Relaxed structures from a DFT study of one Ar atom in hydrogenated amorphous silicon, with 10% H (modelled as H12Si108)

They can include metastable forms, forms that only their symmetry keeps from distorting, and reference structures, such as a clean host or a free molecule. Many lattices were held, and may come from another functional. Learned potentials proposed many of the starting structures, and made any amorphous part.

A cell of the film with one added Ar (1 Ar, 12 H and 108 Si atoms), relaxed in r2SCAN+rVV10:
121
Lattice="13.0923 -0.1068 0.4186 -0.1023 13.1515 -0.1951 0.4196 -0.1973 13.6696" pbc="T T T"
Si 6.386 7.097 0.1
H 6.928 0.462 0.444
Si 9.193 2.644 0.423
H 3.456 3.303 0.353
Si 2.073 5.993 0.367
Si 12.292 4.697 0.596
Si 4.513 8.482 0.646
Si 8.836 10.15 0.565
Si 4.946 10.776 0.661
Si 9.52 12.301 1.129
Si 11.369 2.687 1.379
Si 3.572 4.369 1.388
Si 5.881 5.053 1.354
Si 0.158 6.327 1.71
Si 3.104 11.759 1.714
Si 11.78 12.342 1.734
Si 6.843 10.588 1.842
Si 7.861 3.863 1.895
Si 9.301 5.777 2.037
Si 7.813 7.53 1.985
Si 12.923 10.194 1.954
Si 9.672 8.934 2.346
Si 11.888 8.19 2.615
Si 4.316 7.93 2.925
Si 8.076 12.167 2.917
Si 1.464 10.792 3.128
Si 3.315 0.645 3.151
Si 6.111 6.503 3.179
Si 2.817 3.038 3.311
Si 11.686 2.562 3.715
Si 5.846 9.505 3.721
Si 0.773 5.996 3.981
Si 1.215 12.976 3.974
Si 12.136 0.235 4.055
Si 7.793 2.943 4.083
Si 9.272 10.531 4.08
Si 0.602 3.629 4.222
Si 10.021 5.996 4.354
Si 7.362 0.669 4.503
Si 2.743 7.349 4.564
Si 5.044 0.147 4.815
Si 11.976 7.286 4.799
Si 9.918 3.713 4.869
Si 1.596 9.346 4.992
Si 7.716 9.178 5.175
Si 4.917 11.029 5.271
Si 10.638 12.051 5.258
Si 3.829 3.33 5.417
Si 6.194 3.825 5.544
Si 6.361 6.115 5.466
Si 8.507 7.101 5.88
Si 1.982 12.808 6.156
Si 8.787 0.056 6.293
Si 4.307 6.858 6.414
Si 2.877 10.674 6.378
Si 3.887 1.222 6.526
Si 12.661 8.759 6.521
Si 6.422 10.177 6.835
Si 12.924 3.354 6.941
Si 11.63 10.879 7.045
Si 10.56 3.535 7.097
Si 3.136 4.89 7.059
Si 8.974 1.917 7.702
Si 6.954 3.232 7.683
Si 7.911 11.687 7.699
Si 0.885 5.231 7.772
Si 13.219 12.457 7.894
Si 5.444 8.349 7.993
Si 9.223 7.907 8.116
Si 9.666 10.265 8.264
Si 13.07 1.573 8.446
Si 5.166 1.908 8.381
Si 13.019 7.265 8.392
Si 2.464 10.177 8.686
H 4.531 6.221 8.811
Si 3.626 3.548 8.933
H 7.494 12.524 8.854
Si 10.304 4.713 9.135
Si 7.243 7.257 9.237
H 5.476 0.921 9.443
H 5.317 12.057 9.366
Si 1.653 2.442 9.478
Si 6.813 4.933 9.468
Si 10.921 6.917 9.469
Si 1.062 11.876 9.476
Si 1.35 8.274 9.61
Si 4.305 9.289 9.758
Si 9.209 1.589 9.983
Si 0.756 4.505 10.146
Si 4.509 5.414 10.089
Si 11.547 1.561 10.212
Si 5.63 11.047 10.412
H 3.69 0.32 10.49
Si 8.596 3.882 10.532
H 7.102 10.811 10.455
Si 10.008 10.768 10.519
Si 2.231 0.565 10.696
Si 11.631 3.76 10.825
Si 3.326 7.432 10.816
Si 12.29 11.051 11.102
Si 9.403 -0.217 11.5
Si 7.331 7.884 11.6
H 6.269 8.93 11.766
Si 13.057 8.959 11.838
Si 11.121 7.544 11.897
Si 11.728 0.041 12.043
Ar 5.874 2.475 12.129
Si 9.339 9.061 12.053
Si 9.917 4.067 12.435
Si 1.478 4.465 12.401
Si 4.824 11.764 12.443
H 2.119 3.117 12.475
H 5.233 0.037 12.94
Si 1.932 0.543 12.983
Si 3.039 7.83 13.102
Si 1.4 9.529 13.231
Si 2.604 11.551 13.189
Si 8.765 0.334 13.634
Si 10.882 5.808 13.601
H 2.932 1.367 13.722
Si 12.815 0.649 14.023

A cell of the film with one added Ar (1 Ar, 12 H and 108 Si atoms), relaxed in r2SCAN+rVV10:
121
Lattice="13.0923 -0.1068 0.4186 -0.1023 13.1515 -0.1951 0.4196 -0.1973 13.6696" pbc="T T T"
Si 6.386 7.134 0.107
H 7.047 0.148 0.282
H 3.469 3.363 0.312
Si 9.163 2.62 0.429
Si 2.06 6.017 0.373
Si 12.282 4.688 0.6
Si 4.518 8.528 0.647
Si 8.836 10.146 0.567
Si 4.942 10.838 0.662
Si 9.567 12.278 1.134
Si 5.881 5.091 1.347
Ar 5.496 1.642 1.397
Si 11.349 2.677 1.377
Si 3.566 4.402 1.379
Si 0.14 6.328 1.709
Si 3.086 11.782 1.731
Si 11.813 12.334 1.741
Si 6.843 10.612 1.837
Si 7.87 3.896 1.898
Si 9.311 5.79 2.039
Si 7.818 7.54 1.994
Si 12.936 10.188 1.96
Si 9.668 8.942 2.359
Si 11.88 8.195 2.619
Si 4.312 7.955 2.923
Si 8.087 12.188 2.904
Si 1.459 10.792 3.146
Si 3.216 0.632 3.216
Si 6.107 6.526 3.181
Si 2.79 3.039 3.311
Si 11.675 2.565 3.713
Si 5.843 9.526 3.719
Si 0.765 6.004 3.978
Si 1.153 12.953 4.029
Si 12.107 0.236 4.065
Si 7.787 2.955 4.085
Si 9.261 10.543 4.082
Si 0.59 3.639 4.22
Si 10.021 6.003 4.356
Si 7.348 0.676 4.5
Si 2.743 7.349 4.56
Si 5.022 0.148 4.826
Si 11.973 7.294 4.803
Si 9.913 3.721 4.872
Si 1.595 9.34 5.001
Si 7.707 9.185 5.174
Si 4.915 11.033 5.282
Si 10.618 12.055 5.267
Si 3.816 3.326 5.419
Si 6.184 3.827 5.547
Si 6.354 6.117 5.463
Si 8.5 7.106 5.876
Si 1.974 12.798 6.189
Si 8.768 0.054 6.295
Si 4.302 6.855 6.413
Si 2.878 10.665 6.386
Si 3.877 1.22 6.545
Si 12.659 8.761 6.529
Si 6.417 10.171 6.844
Si 12.921 3.356 6.938
Si 11.627 10.881 7.046
Si 10.557 3.539 7.1
Si 3.132 4.89 7.061
Si 8.972 1.919 7.694
Si 6.949 3.232 7.686
Si 7.905 11.683 7.707
Si 0.882 5.23 7.773
Si 13.211 12.45 7.923
Si 5.444 8.335 7.992
Si 9.217 7.899 8.114
Si 9.663 10.255 8.255
Si 13.083 1.576 8.434
Si 5.165 1.91 8.396
Si 13.013 7.262 8.398
Si 2.471 10.166 8.691
H 4.533 6.215 8.821
Si 3.621 3.549 8.936
H 7.493 12.518 8.864
Si 10.284 4.704 9.149
Si 7.241 7.246 9.244
H 5.308 12.036 9.35
H 5.483 0.942 9.476
Si 1.652 2.443 9.482
Si 6.804 4.92 9.483
Si 10.913 6.91 9.473
Si 1.076 11.863 9.491
Si 1.35 8.266 9.615
Si 4.309 9.27 9.758
Si 9.225 1.581 9.968
Si 0.754 4.506 10.149
Si 4.502 5.407 10.099
Si 11.566 1.578 10.198
Si 5.626 11.031 10.4
H 3.689 0.321 10.485
Si 10.04 10.74 10.503
H 7.1 10.811 10.452
Si 8.578 3.855 10.552
Si 2.231 0.567 10.7
Si 11.629 3.767 10.832
Si 3.324 7.425 10.823
Si 12.31 11.03 11.104
Si 9.376 12.911 11.247
Si 7.334 7.894 11.601
H 6.279 8.947 11.762
Si 13.064 8.943 11.85
Si 11.12 7.535 11.9
Si 11.783 0.044 12.008
Si 9.346 9.06 12.053
Si 9.912 4.047 12.445
Si 1.472 4.481 12.406
Si 4.819 11.793 12.413
H 2.125 3.138 12.477
H 5.224 0.091 12.783
Si 1.94 0.56 12.988
Si 3.049 7.845 13.106
Si 1.409 9.537 13.233
Si 2.606 11.566 13.194
Si 8.864 0.262 13.57
Si 10.874 5.799 13.599
H 2.942 1.383 13.725
Si 12.82 0.648 14.022

A cell of the film with one added Ar (1 Ar, 12 H and 108 Si atoms), relaxed in r2SCAN+rVV10:
121
Lattice="13.0923 -0.1068 0.4186 -0.1023 13.1515 -0.1951 0.4196 -0.1973 13.6696" pbc="T T T"
H 2.362 1.631 0.119
Si 6.456 7.07 0.136
H 3.509 3.291 0.344
H 6.919 0.406 0.443
Si 9.153 2.612 0.442
Si 2.08 6.001 0.361
Si 12.35 4.573 0.628
Si 4.578 8.524 0.616
Si 8.858 10.066 0.578
Si 4.893 10.878 0.651
Si 9.508 12.234 1.131
Si 11.307 2.637 1.418
Si 3.571 4.358 1.388
Si 5.869 5.058 1.396
Si 0.158 6.279 1.703
Si 6.822 10.583 1.799
Si 3.063 11.795 1.762
Si 11.758 12.286 1.761
Si 7.84 3.847 1.913
Si 12.92 10.15 1.957
Si 9.328 5.731 2.065
Si 7.844 7.486 2.061
Si 9.676 8.913 2.399
Si 11.885 8.146 2.618
Si 4.333 7.921 2.891
Si 8.067 12.127 2.919
Si 1.431 10.79 3.146
Si 3.294 0.662 3.189
Si 6.109 6.485 3.225
Si 2.797 3.039 3.325
Si 11.652 2.529 3.746
Si 5.833 9.515 3.693
Si 0.765 5.974 3.982
Si 1.192 12.977 3.991
Si 12.116 0.208 4.07
Si 7.771 2.93 4.098
Si 9.269 10.517 4.106
Si 0.576 3.608 4.237
Si 10.019 5.959 4.384
Si 7.355 0.65 4.491
Si 2.731 7.345 4.518
Si 5.032 0.16 4.834
Si 11.972 7.261 4.809
Si 9.892 3.681 4.906
Si 1.577 9.333 4.989
Si 7.699 9.163 5.165
Si 4.897 11.038 5.241
Si 10.636 12.026 5.28
Si 3.806 3.316 5.441
Si 6.333 6.097 5.508
Si 6.175 3.804 5.571
Si 8.495 7.088 5.889
Si 1.961 12.799 6.166
Si 8.79 0.035 6.268
Si 4.251 6.856 6.389
Si 2.868 10.671 6.355
Si 12.647 8.741 6.532
Si 3.869 1.205 6.564
Si 6.402 10.191 6.798
Si 12.888 3.333 6.956
Si 10.527 3.495 7.131
Si 3.091 4.891 7.062
Si 11.615 10.859 7.077
Si 8.958 1.861 7.723
Si 6.94 3.182 7.702
Si 7.9 11.68 7.676
Si 0.842 5.219 7.77
Si 5.375 8.386 7.909
Si 13.205 12.444 7.918
Si 9.24 7.892 8.131
Si 9.645 10.253 8.306
Si 5.128 1.923 8.427
Si 12.993 7.249 8.405
Si 13.047 1.56 8.47
Si 2.445 10.16 8.651
H 4.549 6.217 8.807
H 7.45 12.586 8.759
Si 3.59 3.575 8.948
Si 7.167 7.191 8.994
Si 10.261 4.672 9.167
H 4.689 12.212 9.185
Si 1.612 2.467 9.498
Si 6.814 4.886 9.485
Si 10.92 6.869 9.53
Si 1.065 11.864 9.494
H 5.436 1.021 9.564
Si 1.392 8.252 9.575
Si 4.312 9.338 9.728
Si 9.196 1.483 10.002
Si 4.518 5.426 10.096
Si 11.531 1.533 10.245
Si 0.708 4.528 10.159
H 6.735 11.537 10.208
Si 5.264 11.38 10.272
H 6.96 7.646 10.485
H 3.621 0.445 10.601
Si 8.565 3.798 10.573
Si 10.007 10.597 10.593
Si 2.148 0.601 10.747
Si 3.363 7.461 10.809
Si 11.601 3.729 10.856
Si 12.298 10.991 11.114
Si 9.269 12.799 11.32
Si 8.18 6.806 11.741
Si 13.191 8.947 11.842
Ar 6.828 9.677 11.917
Si 11.685 -0.028 12.043
Si 11.38 7.43 11.963
Si 9.538 8.799 12.147
H 2.253 3.16 12.402
Si 1.511 4.455 12.389
Si 9.883 4.052 12.468
Si 4.673 11.953 12.457
H 5.08 0.237 12.946
Si 1.814 0.592 13.028
Si 3.092 7.834 13.104
Si 1.463 9.54 13.257
Si 2.519 11.634 13.275
Si 8.758 0.282 13.635
Si 10.97 5.73 13.652
Si 12.707 0.6 14.047

A cell of the film (12 H and 108 Si atoms), relaxed in r2SCAN+rVV10:
120
Lattice="13.0923 -0.1068 0.4186 -0.1023 13.1515 -0.1951 0.4196 -0.1973 13.6696" pbc="T T T"
Si 6.39 7.105 0.101
H 3.515 3.295 0.309
Si 9.199 2.642 0.431
Si 2.083 5.986 0.36
H 6.929 0.468 0.452
Si 12.292 4.697 0.596
Si 4.521 8.5 0.637
Si 8.836 10.15 0.568
Si 4.955 10.803 0.649
Si 9.521 12.3 1.132
Si 5.889 5.056 1.348
Si 11.373 2.687 1.383
Si 3.59 4.354 1.36
Si 0.167 6.324 1.705
Si 3.108 11.762 1.714
Si 11.782 12.34 1.736
Si 6.843 10.591 1.843
Si 7.865 3.864 1.899
Si 12.93 10.196 1.95
Si 9.303 5.777 2.041
Si 7.819 7.531 1.986
Si 9.678 8.935 2.347
Si 11.896 8.19 2.61
Si 4.316 7.936 2.916
Si 8.079 12.166 2.92
Si 1.468 10.792 3.127
Si 3.317 0.642 3.154
Si 6.111 6.507 3.175
Si 2.823 3.033 3.299
Si 11.687 2.56 3.718
Si 5.846 9.506 3.72
Si 0.777 5.995 3.978
Si 1.216 12.975 3.975
Si 12.137 0.234 4.057
Si 7.793 2.943 4.086
Si 9.274 10.53 4.081
Si 0.605 3.627 4.22
Si 10.023 5.995 4.356
Si 7.363 0.668 4.506
Si 2.746 7.351 4.559
Si 5.045 0.144 4.82
Si 11.979 7.284 4.794
Si 9.919 3.711 4.873
Si 1.595 9.345 4.992
Si 7.717 9.176 5.174
Si 4.917 11.025 5.274
Si 10.638 12.05 5.261
Si 3.83 3.326 5.412
Si 6.194 3.825 5.548
Si 6.36 6.115 5.462
Si 8.506 7.099 5.88
Si 1.981 12.807 6.158
Si 8.787 0.052 6.295
Si 4.306 6.857 6.412
Si 2.876 10.673 6.379
Si 3.887 1.218 6.53
Si 12.66 8.755 6.521
Si 6.423 10.17 6.836
Si 12.919 3.351 6.941
Si 11.628 10.873 7.046
Si 10.553 3.533 7.104
Si 3.131 4.889 7.051
Si 8.969 1.912 7.707
Si 6.95 3.23 7.688
Si 7.911 11.681 7.699
Si 0.882 5.228 7.769
Si 13.216 12.453 7.894
Si 5.443 8.344 7.997
Si 9.217 7.899 8.12
Si 9.664 10.259 8.266
Si 13.06 1.568 8.445
Si 5.162 1.909 8.389
Si 13.011 7.259 8.394
Si 2.459 10.173 8.686
H 4.531 6.212 8.814
Si 3.615 3.546 8.925
H 7.492 12.519 8.853
Si 10.284 4.701 9.15
Si 7.238 7.247 9.245
H 5.31 12.048 9.349
H 5.474 0.942 9.47
Si 1.645 2.437 9.473
Si 6.801 4.921 9.483
Si 10.913 6.907 9.475
Si 1.058 11.872 9.476
Si 1.344 8.27 9.609
Si 4.301 9.287 9.76
Si 9.2 1.576 9.988
Si 0.749 4.5 10.142
Si 4.496 5.406 10.093
Si 11.539 1.555 10.214
H 7.094 10.81 10.447
Si 5.623 11.05 10.407
H 3.682 0.316 10.486
Si 10.007 10.763 10.521
Si 8.575 3.859 10.556
Si 2.224 0.563 10.695
Si 11.626 3.752 10.829
Si 3.321 7.429 10.815
Si 12.288 11.047 11.103
Si 9.399 -0.226 11.505
Si 7.332 7.886 11.601
H 6.269 8.932 11.762
Si 13.058 8.957 11.841
Si 11.12 7.542 11.901
Si 11.722 0.036 12.045
Si 9.34 9.06 12.056
Si 9.918 4.062 12.443
Si 1.473 4.465 12.396
Si 4.834 11.808 12.432
H 2.108 3.114 12.472
H 5.246 0.099 12.876
Si 1.925 0.545 12.982
Si 3.045 7.828 13.101
Si 1.411 9.533 13.226
Si 2.615 11.561 13.188
Si 8.765 0.334 13.639
Si 10.88 5.807 13.604
H 2.918 1.374 13.724
Si 12.811 0.646 14.023

A cell of the film with one added Ar (1 Ar, 12 H and 108 Si atoms), relaxed in r2SCAN+rVV10:
121
Lattice="13.5812 -0.2064 0.2481 -0.2071 13.0532 -0.1402 0.2477 -0.1381 13.3765" pbc="T T T"
Si 1.213 11.134 0.078
Si 12.297 0.33 0.351
Si 8.423 11.326 0.635
Si 2.188 7.141 0.676
Si 4.799 9.827 0.869
H 5.787 4.202 1.016
H 2.196 3.413 1.088
H 10.506 5.143 1.058
Si 3.299 11.656 1.12
Si 4.09 0.876 1.257
Si 10.483 12.127 1.418
Si 0.105 1.054 1.905
Si 8.211 2.104 1.853
Si 2.187 2.173 1.926
Si 7.696 8.293 2.032
Si 11.779 8.543 2.049
Si 3.89 8.008 2.088
Si 6.757 10.523 2.066
Si 0.251 11.806 2.129
Si 0.378 7.566 2.296
Si 5.999 4.668 2.422
Si 10.154 5.242 2.509
Si 6.013 1.277 2.635
Si 11.747 10.764 2.838
Si 9.914 0.796 2.876
Si 5.837 6.932 2.851
Si 9.842 7.535 2.936
Si 8.201 4.112 3.098
Si 2.199 11.139 3.138
Si 12.002 1.819 3.527
Si 2.15 8.797 3.46
Si 6.293 12.285 3.561
Si 11.856 4.165 3.792
Si 5.005 3.109 3.864
Si 0.102 5.85 3.885
Si 2.691 3.001 4.06
Si 8.436 12.641 4.333
Si 2.358 5.323 4.439
Si 9.595 8.302 5.109
Si 11.526 11.509 5.056
Si 2.758 12.183 5.108
Si 5.916 6.489 5.188
Si 9.32 10.661 5.343
Si 8.604 4.481 5.469
Si 5.06 11.862 5.489
Si 12.109 0.766 5.619
Si 2.371 1.355 5.727
Si 2.538 8.616 5.786
Si 10.77 3.919 5.861
Si 5.453 4.198 5.925
Si 8.073 6.691 6.062
Si 12.947 6.672 6.129
Si 8.37 0.931 6.35
Si 11.549 8.447 6.44
Si 4.688 7.938 6.525
Si 12.886 10.422 6.536
Si 1.7 10.697 6.536
Si 5.74 9.953 6.644
Si 0.296 1.584 6.782
Si 10.446 1.846 6.827
Si 7.287 3.013 6.759
Si 2.057 5.252 6.798
Si 1.194 7.396 7.193
Si 7.964 10.29 7.252
Si 12.066 4.978 7.411
Si 0.372 3.844 7.553
Si 5.038 12.797 7.657
Si 3.515 1.25 7.751
Si 4.115 4.835 7.783
Si 8.168 12.446 7.98
Si 7.592 6.596 8.389
Si 12.211 11.497 8.509
Si 5.179 6.764 8.618
Si 4.698 10.675 8.638
Si 10.853 8.199 8.661
Si 2.362 10.772 8.804
Si 8.564 8.674 8.894
Si 7.187 2.628 9.09
Si 4.12 2.969 9.146
Si 10.17 12.527 9.076
Si 13.661 0.346 9.166
Si 10.497 1.863 9.215
Si 1.001 8.791 9.162
Si 11.22 6.004 9.326
Si 6.772 0.4 9.382
Si 2.293 0.147 9.454
H 5.75 3.226 9.566
Si 12.4 9.527 9.741
Si 0.303 3.994 9.889
Si 9.06 5.431 9.957
Si 12.461 1.98 10.434
Si 8.891 3.123 10.569
H 0.391 12.457 10.745
Si 5.756 10.48 10.762
Si 3.218 1.805 10.997
Si 12.853 5.716 11
Si 4.731 6.894 11.024
Si 8.042 9.631 10.956
Si 9.678 11.394 11.038
H 8.878 6.359 11.105
Si 1.098 7.436 11.057
Si 6.178 12.701 11.402
H 5.97 6.204 11.508
Si 1.902 3.674 11.558
Si 11.687 10.283 11.796
Si 2.748 5.896 11.887
Si 4.439 9.038 12.051
H 12.271 5.27 12.3
Si 13.454 11.722 12.285
Si 8.334 12.787 12.337
Si 4.963 1.273 12.459
H 5.802 2.518 12.48
H 11.373 7.262 12.524
Si 11.581 1.984 12.652
H 0.98 3.464 12.717
Si 2.074 8.881 12.676
Si 9.205 1.974 12.806
Si 11.09 8.544 13.229
Si 8.743 8.95 13.194
H 12.077 3.243 13.284
Ar 8.118 5.406 13.267

A cell of the film with one added Ar (1 Ar, 12 H and 108 Si atoms), relaxed in r2SCAN+rVV10:
121
Lattice="13.5812 -0.2064 0.2481 -0.2071 13.0532 -0.1402 0.2477 -0.1381 13.3765" pbc="T T T"
Si 1.168 11.153 0.071
Si 12.253 0.359 0.338
Si 8.389 11.323 0.621
Si 2.148 7.176 0.711
H 5.892 4.355 0.889
Si 4.762 9.838 0.857
H 2.22 3.393 1.024
H 10.4 5.17 1.035
Ar 13.342 4.55 1.107
Si 3.259 11.66 1.107
Si 4.052 0.873 1.235
Si 10.441 12.15 1.403
Si 8.167 2.12 1.835
Si 0.057 1.092 1.893
Si 2.159 2.179 1.893
Si 7.665 8.3 2.02
Si 6.72 10.532 2.047
Si 3.861 8.039 2.105
Si 11.74 8.572 2.066
Si 0.206 11.838 2.121
Si 6.003 4.73 2.338
Si 0.345 7.621 2.351
Si 10.091 5.273 2.498
Si 5.973 1.293 2.609
Si 11.703 10.797 2.834
Si 9.868 0.816 2.865
Si 5.813 6.965 2.859
Si 9.798 7.56 2.945
Si 8.157 4.135 3.076
Si 2.157 11.168 3.129
Si 11.95 1.858 3.525
Si 2.124 8.836 3.478
Si 6.248 12.297 3.54
Si 4.968 3.16 3.776
Si 11.777 4.205 3.835
Si 0.027 5.898 3.941
Si 2.654 3.034 4.018
Si 8.392 12.643 4.313
Si 2.292 5.348 4.433
Si 9.545 8.303 5.127
Si 11.476 11.528 5.051
Si 2.712 12.202 5.099
Si 5.884 6.505 5.196
Si 9.273 10.668 5.338
Si 8.529 4.487 5.455
Si 5.014 11.865 5.468
Si 12.058 0.785 5.605
Si 2.329 1.382 5.683
Si 2.493 8.628 5.796
Si 10.689 3.938 5.882
Si 5.401 4.21 5.872
Si 8.03 6.689 6.102
Si 12.879 6.69 6.189
Si 8.318 0.927 6.33
Si 4.641 7.941 6.533
Si 11.493 8.472 6.458
Si 12.839 10.435 6.528
Si 1.654 10.711 6.53
Si 5.693 9.955 6.625
Si 7.217 3.001 6.72
Si 0.253 1.607 6.753
Si 10.387 1.85 6.815
Si 1.997 5.257 6.791
Si 1.154 7.407 7.207
Si 7.911 10.296 7.245
Si 0.289 3.866 7.538
Si 11.963 4.997 7.452
Si 4.989 12.792 7.638
Si 3.473 1.257 7.7
Si 4.07 4.84 7.75
Si 8.116 12.452 7.97
Si 7.542 6.592 8.443
Si 12.171 11.505 8.501
Si 5.126 6.759 8.626
Si 4.653 10.669 8.621
Si 10.796 8.218 8.678
Si 2.321 10.777 8.794
Si 8.509 8.686 8.896
Si 13.632 0.351 9.13
Si 7.141 2.629 9.051
Si 4.136 2.959 9.084
Si 10.124 12.529 9.063
Si 10.451 1.862 9.193
Si 0.962 8.797 9.175
Si 2.266 0.149 9.413
Si 6.714 0.404 9.368
Si 11.121 6.028 9.383
H 5.745 3.278 9.533
Si 12.36 9.539 9.744
Si 0.251 3.997 9.87
Si 8.97 5.429 10.08
Si 12.42 1.969 10.391
Si 8.836 3.1 10.552
Si 5.704 10.468 10.749
H 0.362 12.488 10.737
Si 3.249 1.79 10.912
Si 12.806 5.723 10.991
Si 4.675 6.874 11.041
Si 7.999 9.639 10.956
Si 9.634 11.402 11.029
Si 1.056 7.433 11.069
H 8.707 6.194 11.343
Si 6.125 12.688 11.384
Si 1.914 3.629 11.462
H 5.92 6.195 11.533
Si 11.651 10.308 11.796
Si 2.691 5.881 11.915
Si 4.389 9.032 12.047
H 12.194 5.284 12.274
Si 13.419 11.753 12.274
Si 8.269 12.774 12.323
Si 4.931 1.271 12.44
H 5.78 2.509 12.462
H 11.381 7.288 12.532
Si 11.482 1.944 12.577
H 1.034 3.18 12.568
Si 2.025 8.891 12.683
Si 9.12 1.958 12.775
H 11.89 3.257 13.127
Si 11.071 8.565 13.233
Si 8.717 8.938 13.181

A cell of the film (12 H and 108 Si atoms), relaxed in r2SCAN+rVV10:
120
Lattice="13.5812 -0.2064 0.2481 -0.2071 13.0532 -0.1402 0.2477 -0.1381 13.3765" pbc="T T T"
Si 1.186 11.13 0.077
Si 12.269 0.327 0.346
Si 8.401 11.311 0.624
Si 2.16 7.135 0.687
H 5.915 4.327 0.9
Si 4.773 9.823 0.866
H 10.425 5.162 1.01
H 2.17 3.407 1.073
Si 3.272 11.651 1.117
Si 4.061 0.87 1.245
Si 10.456 12.121 1.41
Si 8.188 2.103 1.845
Si 0.076 1.053 1.9
Si 2.159 2.17 1.915
Si 7.679 8.28 2.019
Si 3.869 8.006 2.092
Si 11.753 8.544 2.055
Si 6.735 10.515 2.054
Si 0.224 11.806 2.127
Si 6.028 4.707 2.347
Si 0.349 7.566 2.308
Si 10.12 5.25 2.475
Si 5.991 1.276 2.614
Si 11.721 10.766 2.837
Si 9.885 0.789 2.869
Si 5.826 6.944 2.857
Si 9.815 7.535 2.941
Si 8.186 4.118 3.08
Si 2.172 11.138 3.136
Si 11.972 1.818 3.522
Si 2.127 8.796 3.462
Si 6.266 12.281 3.548
Si 4.993 3.14 3.79
Si 11.819 4.167 3.774
Si 0.062 5.849 3.898
Si 2.679 3.008 4.041
Si 8.409 12.631 4.325
Si 2.321 5.324 4.436
Si 9.567 8.288 5.122
Si 11.497 11.507 5.055
Si 2.73 12.184 5.105
Si 5.905 6.491 5.197
Si 9.291 10.652 5.34
Si 8.57 4.476 5.458
Si 5.032 11.856 5.478
Si 12.083 0.765 5.614
Si 2.353 1.363 5.715
Si 2.51 8.612 5.788
Si 10.738 3.921 5.852
Si 5.426 4.195 5.886
Si 8.055 6.675 6.099
Si 12.904 6.66 6.155
Si 8.345 0.922 6.342
Si 4.661 7.931 6.531
Si 11.52 8.446 6.452
Si 12.858 10.419 6.535
Si 1.673 10.695 6.534
Si 5.709 9.948 6.639
Si 7.25 3 6.738
Si 0.272 1.593 6.771
Si 10.418 1.846 6.82
Si 2.021 5.248 6.794
Si 1.165 7.393 7.195
Si 7.932 10.284 7.248
Si 11.995 4.979 7.445
Si 0.323 3.852 7.553
Si 5.011 12.788 7.648
Si 3.491 1.244 7.741
Si 4.089 4.826 7.759
Si 8.141 12.44 7.974
Si 7.566 6.583 8.441
Si 12.186 11.496 8.507
Si 5.149 6.75 8.623
Si 4.67 10.669 8.634
Si 10.819 8.198 8.673
Si 2.335 10.77 8.802
Si 8.532 8.675 8.898
Si 7.153 2.621 9.075
Si 4.094 2.966 9.131
Si 10.143 12.524 9.07
Si 13.636 0.348 9.155
Si 10.47 1.859 9.21
Si 0.975 8.789 9.165
Si 2.267 0.146 9.445
Si 6.743 0.394 9.373
Si 11.15 6.008 9.386
H 5.724 3.225 9.557
Si 12.374 9.527 9.742
Si 0.274 3.996 9.888
Si 8.994 5.422 10.079
Si 12.434 1.98 10.428
Si 8.853 3.098 10.57
H 0.374 12.461 10.743
Si 5.727 10.475 10.761
Si 3.19 1.805 10.984
Si 12.83 5.716 11.012
Si 4.707 6.878 11.035
Si 8.017 9.634 10.956
Si 9.653 11.397 11.036
Si 1.076 7.434 11.059
H 8.739 6.198 11.336
Si 6.152 12.698 11.395
H 5.948 6.194 11.532
Si 1.874 3.67 11.555
Si 11.664 10.287 11.796
Si 2.72 5.89 11.895
Si 4.412 9.029 12.05
H 12.274 5.264 12.32
Si 13.433 11.724 12.28
Si 8.306 12.784 12.336
Si 4.933 1.269 12.447
H 5.772 2.514 12.474
H 11.379 7.268 12.521
Si 11.55 1.98 12.645
H 0.95 3.452 12.711
Si 2.047 8.874 12.683
Si 9.173 1.972 12.802
Si 11.076 8.544 13.228
Si 8.725 8.927 13.18
H 12.047 3.238 13.281
